Relaxed structures: R-3m Bi2Se3(0001) on I41/a BaMoO4(112)

4 cells of Bi2Se3(0001) on 1 of BaMoO4(112), with [10-10] along [11-1]; the film is strained by +3.7% and −4.7% in the plane and +0.8% along its normal. The learned potential PET-MAD placed the film on the substrate, for up to three pairs of terminations. DFT then relaxed up to 6 Å on each side of the interface, with the rest of the substrate held and the rest of the film rigid, and the same atoms of each slab alone.

The interface (12 Ba, 24 Bi, 12 Mo, 48 O and 36 Se atoms), relaxed in r2SCAN+rVV10:
132
Lattice="7.4475 0 0 0 7.9029 0 0 0 61.44" pbc="T T F"
O 0.927 6.342 6.635
O 4.93 6.531 7.388
O 2.854 0.6 7.636
O 5.518 1.476 7.976
Mo 4.418 0.076 8.232
Mo 0.703 5.841 8.246
Ba 4.528 4.042 8.308
O 7.12 4.361 8.265
Ba 0.673 1.795 8.38
O 2.287 5.344 8.92
O 0.069 7.24 9.179
O 2.899 2.488 9.911
O 4.336 7.571 9.971
O 7.102 2.512 10.743
O 4.956 4.411 10.937
O 0.151 5.314 11.47
Mo 2.801 1.998 11.611
Mo 6.517 3.929 11.633
Ba 2.791 5.955 11.581
Ba 6.5 7.86 11.627
O 1.723 0.594 11.716
O 4.373 1.547 12.296
O 2.171 3.383 12.52
O 6.414 3.522 13.35
O 4.976 6.356 13.259
O 1.772 6.495 14.089
O 7.017 0.429 14.313
O 2.227 1.408 14.816
Mo 1.158 0 14.979
Ba 4.882 1.976 14.979
Ba 1.158 3.951 14.979
Mo 4.882 5.927 14.979
O 3.813 4.52 15.142
O 6.47 5.498 15.646
O 4.268 7.335 15.869
O 7.073 2.405 16.609
O 1.063 7.474 16.699
O 3.868 2.544 17.438
O 1.666 4.38 17.662
O 4.323 5.359 18.166
Ba 3.254 0 18.329
Mo 6.978 1.976 18.329
Mo 3.254 3.951 18.329
Ba 6.978 5.927 18.329
O 5.909 0.568 18.492
O 1.119 1.547 18.995
O 6.364 3.383 19.219
O 3.16 3.522 20.048
O 1.722 6.356 19.958
O 5.965 6.495 20.788
O 3.744 0.369 21.025
O 6.384 1.393 21.526
Ba 1.617 1.994 21.638
Ba 5.341 3.95 21.683
Mo 1.622 5.96 21.684
Mo 5.335 7.88 21.699
O 0.553 4.56 21.856
O 3.197 5.515 22.374
O 1.001 7.381 22.547
O 3.812 2.325 23.221
O 5.274 7.428 23.417
O 0.628 2.552 24.07
O 5.885 4.505 24.341
O 1.094 5.472 24.788
Mo 0.053 4.018 24.926
Ba 0.057 0.127 24.982
Mo 3.757 1.913 24.953
Ba 3.676 5.84 25.035
O 2.721 0.469 25.228
O 5.367 1.57 25.557
O 3.124 3.313 25.805
O 7.378 3.657 26.602
Se 1.384 1.612 28.244
Se 1.44 5.622 28.24
Se 5.135 7.515 28.192
Se 5.048 3.604 28.27
Bi 6.425 1.639 29.791
Bi 2.703 3.614 29.798
Bi 6.379 5.562 29.796
Bi 2.655 7.566 29.796
Se 0.245 3.585 31.746
Se 4.036 5.575 31.731
Se 0.302 7.551 31.725
Se 4.028 1.64 31.762
Bi 1.645 1.627 33.69
Bi 5.369 3.602 33.69
Bi 1.645 5.578 33.69
Bi 5.369 7.554 33.69
Se 6.65 1.626 35.258
Se 2.926 3.602 35.258
Se 6.65 5.577 35.258
Se 2.926 7.553 35.258
Se 4.018 1.627 38.041
Se 0.294 3.603 38.041
Se 4.018 5.579 38.041
Se 0.294 7.555 38.041
Bi 1.578 1.627 39.61
Bi 5.302 3.603 39.61
Bi 1.578 5.579 39.61
Bi 5.302 7.554 39.61
Se 6.58 1.626 41.559
Se 2.856 3.602 41.559
Se 6.58 5.578 41.559
Se 2.856 7.553 41.559
Bi 4.127 1.627 43.507
Bi 0.404 3.602 43.507
Bi 4.127 5.578 43.507
Bi 0.404 7.554 43.507
Se 1.685 1.626 45.074
Se 5.409 3.602 45.074
Se 1.685 5.577 45.074
Se 5.409 7.553 45.074
Se 6.5 1.627 47.858
Se 2.777 3.603 47.858
Se 6.5 5.579 47.858
Se 2.777 7.555 47.858
Bi 4.061 1.627 49.427
Bi 0.337 3.603 49.427
Bi 4.061 5.579 49.427
Bi 0.337 7.554 49.427
Se 1.667 1.629 51.347
Se 5.391 3.605 51.347
Se 1.667 5.58 51.347
Se 5.391 7.556 51.347
Bi 6.728 1.633 53.292
Bi 3.004 3.609 53.292
Bi 6.728 5.585 53.292
Bi 3.004 7.56 53.292
Se 4.289 1.634 54.843
Se 0.565 3.609 54.843
Se 4.289 5.585 54.843
Se 0.565 7.561 54.843

The strained slab of R-3m Bi2Se3(0001) alone (24 Bi and 36 Se atoms), relaxed in r2SCAN+rVV10:
60
Lattice="7.4475 0 0 0 7.9029 0 0 0 40.32" pbc="T T F"
Se 1.369 1.629 6.846
Se 5.093 3.604 6.846
Se 1.369 5.58 6.846
Se 5.093 7.556 6.846
Bi 6.382 1.629 8.407
Bi 2.658 3.605 8.407
Bi 6.382 5.581 8.407
Bi 2.658 7.556 8.407
Se 3.995 1.628 10.352
Se 0.271 3.604 10.352
Se 3.995 5.58 10.352
Se 0.271 7.555 10.352
Bi 1.62 1.628 12.294
Bi 5.344 3.604 12.294
Bi 1.62 5.58 12.294
Bi 5.344 7.555 12.294
Se 6.625 1.627 13.861
Se 2.902 3.603 13.861
Se 6.625 5.579 13.861
Se 2.902 7.555 13.861
Se 3.993 1.629 16.645
Se 0.27 3.605 16.645
Se 3.993 5.58 16.645
Se 0.27 7.556 16.645
Bi 1.554 1.629 18.214
Bi 5.277 3.604 18.214
Bi 1.554 5.58 18.214
Bi 5.277 7.556 18.214
Se 6.555 1.628 20.162
Se 2.831 3.603 20.162
Se 6.555 5.579 20.162
Se 2.831 7.555 20.162
Bi 4.103 1.628 22.11
Bi 0.379 3.604 22.11
Bi 4.103 5.58 22.11
Bi 0.379 7.555 22.11
Se 1.66 1.627 23.678
Se 5.384 3.603 23.678
Se 1.66 5.579 23.678
Se 5.384 7.555 23.678
Se 6.476 1.629 26.461
Se 2.752 3.605 26.461
Se 6.476 5.58 26.461
Se 2.752 7.556 26.461
Bi 4.036 1.629 28.03
Bi 0.312 3.604 28.03
Bi 4.036 5.58 28.03
Bi 0.312 7.556 28.03
Se 1.643 1.63 29.951
Se 5.366 3.606 29.951
Se 1.643 5.582 29.951
Se 5.366 7.558 29.951
Bi 6.703 1.635 31.896
Bi 2.98 3.61 31.896
Bi 6.703 5.586 31.896
Bi 2.98 7.562 31.896
Se 4.264 1.635 33.446
Se 0.541 3.611 33.446
Se 4.264 5.587 33.446
Se 0.541 7.562 33.446
